Relaxed structures from a DFT study of Mn on Ni's site at the 1/2⟨110⟩ edge dislocation in Ni (Fm-3m)

They can include metastable forms and reference structures, such as a clean host or a free molecule. Learned potentials proposed many of the starting structures, and made any amorphous part.

The defect in the perfect supercell (MnNi287, net moment 187.3 μB), relaxed in RPBE with the first 48 atoms held:
288
Lattice="20.1097 0 0 10.0548 18.4719 0 0 0 8.7077" pbc="T T T"
Ni 5.027 6.157 0
Ni 7.541 6.157 0
Ni 10.055 6.157 0
Ni 12.569 6.157 0
Ni 8.798 2.052 0.726
Ni 16.339 8.21 0.726
Ni 18.853 8.21 0.726
Ni 21.367 8.21 0.726
Ni 18.853 14.367 0.726
Ni 7.541 4.105 1.451
Ni 10.055 4.105 1.451
Ni 17.596 10.262 1.451
Ni 20.11 10.262 1.451
Ni 8.798 0 2.177
Ni 6.284 6.157 2.177
Ni 8.798 6.157 2.177
Ni 11.312 6.157 2.177
Ni 18.853 12.315 2.177
Ni 15.082 8.21 2.903
Ni 17.596 8.21 2.903
Ni 20.11 8.21 2.903
Ni 22.623 8.21 2.903
Ni 8.798 4.105 3.628
Ni 18.853 10.262 3.628
Ni 5.027 6.157 4.354
Ni 7.541 6.157 4.354
Ni 10.055 6.157 4.354
Ni 12.569 6.157 4.354
Ni 8.798 2.052 5.08
Ni 16.339 8.21 5.08
Ni 18.853 8.21 5.08
Ni 21.367 8.21 5.08
Ni 18.853 14.367 5.08
Ni 7.541 4.105 5.805
Ni 10.055 4.105 5.805
Ni 17.596 10.262 5.805
Ni 20.11 10.262 5.805
Ni 8.798 0 6.531
Ni 6.284 6.157 6.531
Ni 8.798 6.157 6.531
Ni 11.312 6.157 6.531
Ni 18.853 12.315 6.531
Ni 15.082 8.21 7.257
Ni 17.596 8.21 7.257
Ni 20.11 8.21 7.257
Ni 22.623 8.21 7.257
Ni 8.798 4.105 7.982
Ni 18.853 10.262 7.982
Ni 0.007 0.014 0.003
Ni 2.516 0.002 -0.001
Ni 5.03 0.001 0.001
Ni 7.542 0 0
Ni 10.054 0 0
Ni 12.566 0.001 0.001
Ni 15.079 0.002 -0.001
Ni 17.587 0.013 0.003
Ni 15.082 6.159 0
Ni 17.596 6.159 0
Ni 20.11 6.159 0
Ni 22.624 6.159 0
Ni 7.541 12.312 0.001
Ni 10.055 12.312 0.001
Ni 12.568 12.315 0
Ni 15.082 12.315 0
Ni 17.596 12.315 0
Ni 20.11 12.314 0
Ni 22.623 12.315 -0.001
Ni 25.138 12.315 0
Ni 1.265 2.066 0.728
Ni 3.773 2.054 0.726
Ni 6.285 2.053 0.726
Ni 11.311 2.053 0.726
Ni 13.823 2.054 0.726
Ni 16.331 2.066 0.728
Ni 18.853 2.056 0.724
Ni 6.284 8.209 0.726
Ni 8.798 8.209 0.726
Ni 11.312 8.209 0.726
Ni 13.825 8.21 0.726
Ni 23.88 8.21 0.726
Ni 8.797 14.354 0.736
Ni 11.309 14.369 0.724
Ni 13.826 14.367 0.724
Ni 16.34 14.367 0.725
Ni 21.366 14.367 0.725
Ni 23.879 14.367 0.724
Ni 26.396 14.369 0.724
Ni 17.596 4.108 1.45
Ni 20.11 4.108 1.45
Ni 12.573 16.42 1.449
Ni 25.132 16.42 1.449
Ni 2.516 4.108 1.452
Ni 5.028 4.106 1.452
Ni 12.568 4.106 1.452
Ni 15.08 4.108 1.452
Ni 7.541 10.259 1.452
Ni 10.055 10.26 1.453
Ni 12.568 10.262 1.452
Ni 15.082 10.262 1.451
Ni 22.623 10.262 1.451
Ni 25.137 10.262 1.452
Ni 10.062 16.42 1.462
Ni 15.086 16.42 1.452
Ni 17.597 16.419 1.452
Ni 20.108 16.42 1.452
Ni 22.619 16.42 1.452
Ni 27.642 16.42 1.462
Ni 1.259 0.002 2.175
Ni 3.772 0 2.177
Ni 6.285 0 2.178
Ni 11.311 0 2.178
Ni 13.824 0 2.177
Ni 16.336 0.002 2.175
Ni 18.852 -0.002 2.171
Ni 3.771 6.158 2.177
Ni 13.825 6.158 2.177
Ni 16.339 6.159 2.177
Ni 18.853 6.159 2.177
Ni 21.367 6.159 2.177
Ni 8.798 12.302 2.187
Ni 11.31 12.315 2.177
Ni 13.826 12.314 2.176
Ni 16.339 12.314 2.176
Ni 21.366 12.315 2.176
Ni 23.88 12.315 2.176
Ni 26.395 12.315 2.177
Ni 2.515 2.053 2.904
Ni 5.028 2.053 2.903
Ni 7.541 2.053 2.903
Ni 10.055 2.053 2.903
Ni 12.568 2.053 2.903
Ni 15.08 2.054 2.904
Ni 17.595 2.053 2.898
Ni 20.11 2.053 2.898
Ni 5.027 8.21 2.903
Ni 7.541 8.208 2.903
Ni 10.055 8.208 2.903
Ni 12.568 8.21 2.903
Ni 10.055 14.367 2.906
Ni 12.57 14.367 2.901
Ni 15.083 14.367 2.902
Ni 17.596 14.367 2.902
Ni 20.109 14.367 2.902
Ni 22.622 14.367 2.902
Ni 25.136 14.367 2.901
Ni 27.65 14.367 2.906
Ni 3.771 4.105 3.629
Ni 6.285 4.105 3.628
Ni 11.311 4.105 3.628
Ni 13.825 4.105 3.629
Ni 16.339 4.105 3.627
Ni 18.853 4.108 3.625
Ni 21.366 4.105 3.627
Ni 6.284 10.262 3.629
Ni 8.798 10.259 3.631
Ni 11.312 10.262 3.629
Ni 13.826 10.262 3.627
Ni 16.34 10.262 3.628
Ni 21.366 10.262 3.628
Ni 23.879 10.262 3.627
Ni 11.328 16.419 3.628
Ni 13.83 16.419 3.628
Ni 16.341 16.419 3.628
Ni 18.853 16.419 3.628
Ni 21.365 16.419 3.628
Ni 23.875 16.419 3.628
Ni 26.377 16.42 3.628
Ni 28.907 16.419 3.627
Ni 0 0 4.349
Ni 17.595 0 4.349
Ni 2.515 0 4.355
Ni 5.028 0 4.354
Ni 7.541 0 4.354
Ni 10.055 0 4.354
Ni 12.568 0 4.354
Ni 15.081 0 4.355
Ni 15.082 6.157 4.354
Ni 17.596 6.159 4.353
Ni 20.11 6.159 4.353
Ni 22.623 6.157 4.354
Ni 7.54 12.314 4.358
Ni 10.055 12.314 4.358
Ni 12.57 12.313 4.353
Ni 15.083 12.314 4.353
Ni 17.596 12.314 4.354
Ni 20.109 12.315 4.354
Ni 22.623 12.314 4.353
Ni 25.135 12.314 4.353
Ni 1.256 2.052 5.079
Ni 3.771 2.053 5.08
Ni 6.284 2.053 5.08
Ni 11.311 2.053 5.08
Ni 13.825 2.053 5.08
Ni 16.34 2.052 5.079
Ni 18.853 2.065 5.069
Ni 6.284 8.208 5.08
Ni 8.798 8.208 5.08
Ni 11.312 8.208 5.08
Ni 13.826 8.21 5.08
Ni 23.88 8.21 5.08
Ni 8.798 14.369 5.084
Ni 11.314 14.365 5.081
Ni 13.827 14.367 5.079
Ni 16.34 14.367 5.079
Ni 21.366 14.367 5.079
Ni 23.879 14.367 5.079
Ni 26.391 14.365 5.08
Ni 2.514 4.105 5.805
Ni 5.027 4.105 5.805
Ni 12.568 4.105 5.805
Ni 15.082 4.105 5.805
Ni 17.596 4.108 5.804
Ni 20.11 4.108 5.804
Ni 7.541 10.259 5.806
Ni 10.055 10.259 5.807
Ni 12.571 10.259 5.804
Ni 15.083 10.262 5.805
Ni 22.622 10.261 5.805
Ni 25.135 10.259 5.804
Ni 10.063 16.419 5.793
Ni 12.573 16.419 5.807
Ni 15.086 16.419 5.804
Ni 17.597 16.419 5.805
Ni 20.108 16.419 5.805
Ni 22.619 16.419 5.804
Ni 25.132 16.419 5.806
Ni 27.642 16.419 5.793
Ni 3.771 -0.001 6.532
Ni 6.285 0 6.531
Ni 11.311 0 6.531
Ni 13.825 0 6.532
Ni 18.852 0.013 6.519
Ni 3.77 6.157 6.531
Ni 13.826 6.157 6.531
Ni 16.339 6.158 6.53
Ni 18.853 6.159 6.53
Ni 21.367 6.158 6.53
Ni 8.798 12.311 6.532
Ni 11.319 12.301 6.528
Ni 13.828 12.313 6.53
Ni 16.34 12.314 6.53
Ni 21.366 12.314 6.53
Ni 23.878 12.313 6.53
Ni 26.386 12.301 6.528
Ni 11.309 18.47 6.531
Ni 26.396 18.47 6.531
Ni 2.513 2.052 7.256
Ni 5.028 2.053 7.257
Ni 7.541 2.053 7.257
Ni 10.055 2.053 7.257
Ni 12.568 2.053 7.257
Ni 15.083 2.052 7.256
Ni 17.596 2.056 7.255
Ni 20.11 2.056 7.255
Ni 5.027 8.208 7.257
Ni 7.541 8.208 7.257
Ni 10.055 8.208 7.257
Ni 12.569 8.208 7.257
Ni 10.063 14.354 7.253
Ni 12.571 14.365 7.256
Ni 15.085 14.366 7.255
Ni 17.597 14.367 7.256
Ni 20.109 14.367 7.256
Ni 22.621 14.366 7.255
Ni 25.134 14.365 7.256
Ni 27.643 14.354 7.253
Ni 3.771 4.105 7.982
Ni 6.284 4.105 7.982
Ni 11.312 4.105 7.982
Ni 13.825 4.105 7.982
Ni 16.339 4.108 7.981
Ni 18.853 4.106 7.981
Ni 21.367 4.108 7.981
Ni 6.284 10.259 7.983
Ni 8.798 10.261 7.983
Ni 11.312 10.259 7.983
Ni 13.825 10.262 7.982
Ni 16.339 10.262 7.982
Ni 21.366 10.262 7.982
Ni 23.88 10.262 7.982
Ni 11.327 16.419 7.982
Ni 13.841 16.419 7.982
Ni 16.343 16.419 7.982
Ni 18.853 16.419 7.982
Ni 21.362 16.419 7.982
Ni 23.864 16.419 7.982
Ni 26.377 16.419 7.981
Mn 28.907 16.42 7.981

The defect in the perfect supercell (MnNi287, net moment 178.3 μB), relaxed in RPBE with the first 48 atoms held:
288
Lattice="20.1097 0 0 10.0548 18.4719 0 0 0 8.7077" pbc="T T T"
Ni 5.027 6.157 0
Ni 7.541 6.157 0
Ni 10.055 6.157 0
Ni 12.569 6.157 0
Ni 8.798 2.052 0.726
Ni 16.339 8.21 0.726
Ni 18.853 8.21 0.726
Ni 21.367 8.21 0.726
Ni 18.853 14.367 0.726
Ni 7.541 4.105 1.451
Ni 10.055 4.105 1.451
Ni 17.596 10.262 1.451
Ni 20.11 10.262 1.451
Ni 8.798 0 2.177
Ni 6.284 6.157 2.177
Ni 8.798 6.157 2.177
Ni 11.312 6.157 2.177
Ni 18.853 12.315 2.177
Ni 15.082 8.21 2.903
Ni 17.596 8.21 2.903
Ni 20.11 8.21 2.903
Ni 22.623 8.21 2.903
Ni 8.798 4.105 3.628
Ni 18.853 10.262 3.628
Ni 5.027 6.157 4.354
Ni 7.541 6.157 4.354
Ni 10.055 6.157 4.354
Ni 12.569 6.157 4.354
Ni 8.798 2.052 5.08
Ni 16.339 8.21 5.08
Ni 18.853 8.21 5.08
Ni 21.367 8.21 5.08
Ni 18.853 14.367 5.08
Ni 7.541 4.105 5.805
Ni 10.055 4.105 5.805
Ni 17.596 10.262 5.805
Ni 20.11 10.262 5.805
Ni 8.798 0 6.531
Ni 6.284 6.157 6.531
Ni 8.798 6.157 6.531
Ni 11.312 6.157 6.531
Ni 18.853 12.315 6.531
Ni 15.082 8.21 7.257
Ni 17.596 8.21 7.257
Ni 20.11 8.21 7.257
Ni 22.623 8.21 7.257
Ni 8.798 4.105 7.982
Ni 18.853 10.262 7.982
Ni 0.01 0.016 0.004
Ni 2.519 0.002 0.001
Ni 5.03 0.001 0.001
Ni 7.542 0 0
Ni 10.054 0 0
Ni 12.566 0.001 0.001
Ni 15.077 0.003 0.001
Ni 17.586 0.016 0.004
Ni 15.082 6.159 0
Ni 17.596 6.159 0
Ni 20.11 6.159 0
Ni 22.624 6.158 0
Ni 7.541 12.309 0.001
Ni 10.055 12.308 0.001
Ni 12.568 12.315 0
Ni 15.082 12.314 0
Ni 17.596 12.314 0
Ni 20.11 12.314 0
Ni 22.623 12.315 0
Ni 25.137 12.315 0
Ni 1.262 2.061 0.727
Ni 3.772 2.054 0.726
Ni 6.285 2.053 0.726
Ni 11.311 2.053 0.726
Ni 13.823 2.054 0.726
Ni 16.334 2.061 0.727
Ni 18.853 2.059 0.724
Ni 6.284 8.209 0.726
Ni 8.798 8.208 0.726
Ni 11.312 8.209 0.726
Ni 13.825 8.21 0.726
Ni 23.88 8.21 0.726
Ni 8.797 14.351 0.737
Ni 11.309 14.369 0.724
Ni 13.826 14.367 0.725
Ni 16.34 14.367 0.725
Ni 21.366 14.367 0.725
Ni 23.88 14.367 0.725
Ni 26.396 14.369 0.724
Ni 2.515 4.107 1.452
Ni 5.028 4.105 1.451
Ni 12.568 4.106 1.451
Ni 15.081 4.107 1.452
Ni 17.596 4.108 1.45
Ni 20.11 4.108 1.45
Ni 7.541 10.26 1.452
Ni 10.055 10.26 1.452
Ni 12.569 10.262 1.452
Ni 15.082 10.262 1.451
Ni 22.623 10.262 1.451
Ni 25.137 10.262 1.452
Ni 10.064 16.42 1.465
Ni 12.575 16.421 1.452
Ni 15.085 16.42 1.452
Ni 17.597 16.419 1.452
Ni 20.109 16.419 1.452
Ni 22.62 16.42 1.452
Ni 25.13 16.421 1.452
Ni 27.64 16.419 1.464
Ni 1.262 0.003 2.177
Ni 3.773 0.001 2.178
Ni 6.285 0 2.178
Ni 11.31 0 2.178
Ni 13.823 0.001 2.178
Ni 16.334 0.003 2.177
Ni 18.852 -0.001 2.17
Ni 3.771 6.158 2.177
Ni 13.825 6.158 2.177
Ni 16.339 6.158 2.177
Ni 18.853 6.159 2.176
Ni 21.367 6.158 2.177
Ni 8.798 12.307 2.183
Ni 11.311 12.315 2.177
Ni 13.826 12.314 2.176
Ni 16.34 12.314 2.177
Ni 21.366 12.314 2.176
Ni 23.88 12.315 2.176
Ni 26.394 12.315 2.177
Ni 2.515 2.054 2.904
Ni 5.028 2.053 2.903
Ni 7.542 2.053 2.903
Ni 10.054 2.053 2.903
Ni 12.567 2.053 2.903
Ni 15.081 2.054 2.903
Ni 17.596 2.054 2.899
Ni 20.11 2.053 2.899
Ni 5.027 8.21 2.903
Ni 7.541 8.209 2.903
Ni 10.055 8.209 2.903
Ni 12.568 8.21 2.903
Ni 10.055 14.365 2.909
Ni 12.57 14.367 2.901
Ni 15.083 14.367 2.902
Ni 17.596 14.367 2.902
Ni 20.109 14.367 2.902
Ni 22.622 14.367 2.902
Ni 25.136 14.367 2.901
Ni 27.65 14.365 2.908
Ni 3.771 4.105 3.629
Ni 6.285 4.105 3.628
Ni 11.311 4.105 3.628
Ni 13.825 4.106 3.628
Ni 16.339 4.105 3.628
Ni 18.853 4.107 3.626
Ni 21.367 4.105 3.628
Ni 6.284 10.262 3.629
Ni 8.798 10.26 3.63
Ni 11.312 10.262 3.629
Ni 13.826 10.262 3.628
Ni 16.34 10.262 3.628
Ni 21.366 10.262 3.628
Ni 23.88 10.262 3.628
Ni 11.322 16.419 3.628
Ni 13.83 16.419 3.628
Ni 16.341 16.419 3.628
Ni 18.853 16.419 3.628
Ni 21.365 16.419 3.628
Ni 23.876 16.419 3.628
Ni 26.383 16.42 3.628
Ni 28.907 16.419 3.628
Ni 0 0.002 4.347
Ni 17.595 0.002 4.347
Ni 2.515 0 4.355
Ni 5.029 0 4.354
Ni 7.542 0 4.354
Ni 10.054 0 4.354
Ni 12.567 0 4.354
Ni 15.081 0.001 4.355
Ni 15.082 6.157 4.354
Ni 17.596 6.158 4.354
Ni 20.11 6.158 4.353
Ni 22.623 6.157 4.354
Ni 7.541 12.314 4.357
Ni 10.055 12.313 4.357
Ni 12.57 12.313 4.353
Ni 15.083 12.314 4.353
Ni 17.596 12.314 4.354
Ni 20.109 12.314 4.354
Ni 22.622 12.314 4.353
Ni 25.135 12.313 4.353
Ni 1.256 2.052 5.079
Ni 3.771 2.053 5.08
Ni 6.285 2.053 5.08
Ni 11.311 2.053 5.08
Ni 13.825 2.053 5.08
Ni 16.339 2.052 5.079
Ni 18.853 2.061 5.072
Ni 6.284 8.209 5.08
Ni 8.798 8.208 5.08
Ni 11.312 8.209 5.08
Ni 13.826 8.209 5.08
Ni 23.88 8.209 5.08
Ni 8.798 14.368 5.086
Ni 11.317 14.364 5.079
Ni 13.828 14.366 5.078
Ni 16.34 14.367 5.079
Ni 21.365 14.367 5.079
Ni 23.878 14.366 5.078
Ni 26.389 14.364 5.079
Ni 2.514 4.105 5.805
Ni 5.027 4.105 5.805
Ni 12.568 4.105 5.805
Ni 15.082 4.105 5.805
Ni 17.596 4.108 5.804
Ni 20.11 4.107 5.804
Ni 7.541 10.259 5.806
Ni 10.055 10.259 5.806
Ni 12.57 10.26 5.805
Ni 15.083 10.261 5.805
Ni 22.623 10.262 5.805
Ni 25.136 10.26 5.805
Ni 10.065 16.419 5.79
Ni 12.575 16.418 5.804
Ni 15.085 16.419 5.804
Ni 17.597 16.419 5.805
Ni 20.109 16.42 5.805
Ni 22.62 16.419 5.804
Ni 25.131 16.418 5.804
Ni 27.64 16.42 5.79
Ni 3.771 0 6.531
Ni 6.285 0 6.531
Ni 11.311 0 6.531
Ni 13.825 0 6.531
Ni 16.342 -0.002 6.531
Ni 18.852 0.016 6.518
Ni 3.77 6.157 6.531
Ni 13.826 6.157 6.531
Ni 16.339 6.158 6.53
Ni 18.853 6.159 6.53
Ni 21.367 6.158 6.53
Ni 8.798 12.308 6.532
Ni 11.317 12.306 6.529
Ni 13.827 12.313 6.53
Ni 16.34 12.314 6.531
Ni 21.366 12.314 6.53
Ni 23.878 12.313 6.53
Ni 26.389 12.306 6.529
Ni 11.309 18.47 6.531
Ni 2.513 2.052 7.256
Ni 5.028 2.052 7.257
Ni 7.541 2.053 7.257
Ni 10.055 2.053 7.257
Ni 12.568 2.053 7.256
Ni 15.082 2.053 7.256
Ni 17.595 2.059 7.255
Ni 20.11 2.058 7.255
Ni 5.027 8.209 7.257
Ni 7.541 8.208 7.257
Ni 10.055 8.208 7.257
Ni 12.569 8.209 7.257
Ni 10.065 14.351 7.252
Ni 12.574 14.364 7.255
Ni 15.085 14.366 7.255
Ni 17.597 14.367 7.256
Ni 20.109 14.367 7.256
Ni 22.621 14.366 7.255
Ni 25.132 14.365 7.255
Ni 27.641 14.351 7.252
Ni 3.77 4.105 7.982
Ni 6.284 4.105 7.982
Ni 11.312 4.105 7.982
Ni 13.825 4.105 7.982
Ni 16.338 4.108 7.981
Ni 18.853 4.108 7.981
Ni 21.367 4.107 7.981
Ni 6.284 10.26 7.983
Ni 8.798 10.259 7.983
Ni 11.312 10.259 7.983
Ni 13.825 10.262 7.982
Ni 16.339 10.262 7.982
Ni 21.367 10.262 7.982
Ni 23.88 10.262 7.982
Ni 11.331 16.419 7.982
Ni 13.836 16.419 7.982
Ni 16.342 16.419 7.982
Ni 18.853 16.419 7.982
Ni 21.363 16.42 7.982
Ni 23.869 16.42 7.982
Ni 26.374 16.42 7.981
Mn 28.907 16.42 7.981
